Relaxed structures: ZrNCl on antimonene

In the stack, the two sheets are strained by up to about 3% to share a cell.

The stack (Cl8N8Sb6Zr8), relaxed in r2SCAN+rVV10:
30
Lattice="7.1321 0 0 -3.566 6.1766 0 0 0 25.5384" pbc="T T F"
Sb 3.564 2.059 7.012
Sb 0.002 4.119 7.003
Sb 3.566 6.176 7.012
Sb -1.186 2.066 8.619
Sb 2.373 4.118 8.627
Sb -1.187 6.17 8.624
Cl 2.093 1.207 12.278
Cl 5.658 1.193 12.285
Cl 0.309 4.288 12.269
Cl 3.883 4.29 12.274
Zr 0.309 2.228 14.093
Zr 3.874 2.228 14.094
Zr -1.475 5.316 14.092
Zr 2.091 5.317 14.093
N 0.31 0.169 14.561
N 3.874 0.169 14.561
N -1.473 3.258 14.561
N 2.092 3.259 14.561
N 0.31 2.228 16.283
N 3.876 2.228 16.283
N -1.473 5.316 16.283
N 2.093 5.317 16.283
Zr 0.31 0.169 16.752
Zr 3.876 0.169 16.752
Zr -1.473 3.258 16.752
Zr 2.093 3.258 16.752
Cl 2.095 1.2 18.568
Cl 5.661 1.2 18.568
Cl 0.312 4.288 18.568
Cl 3.877 4.288 18.568
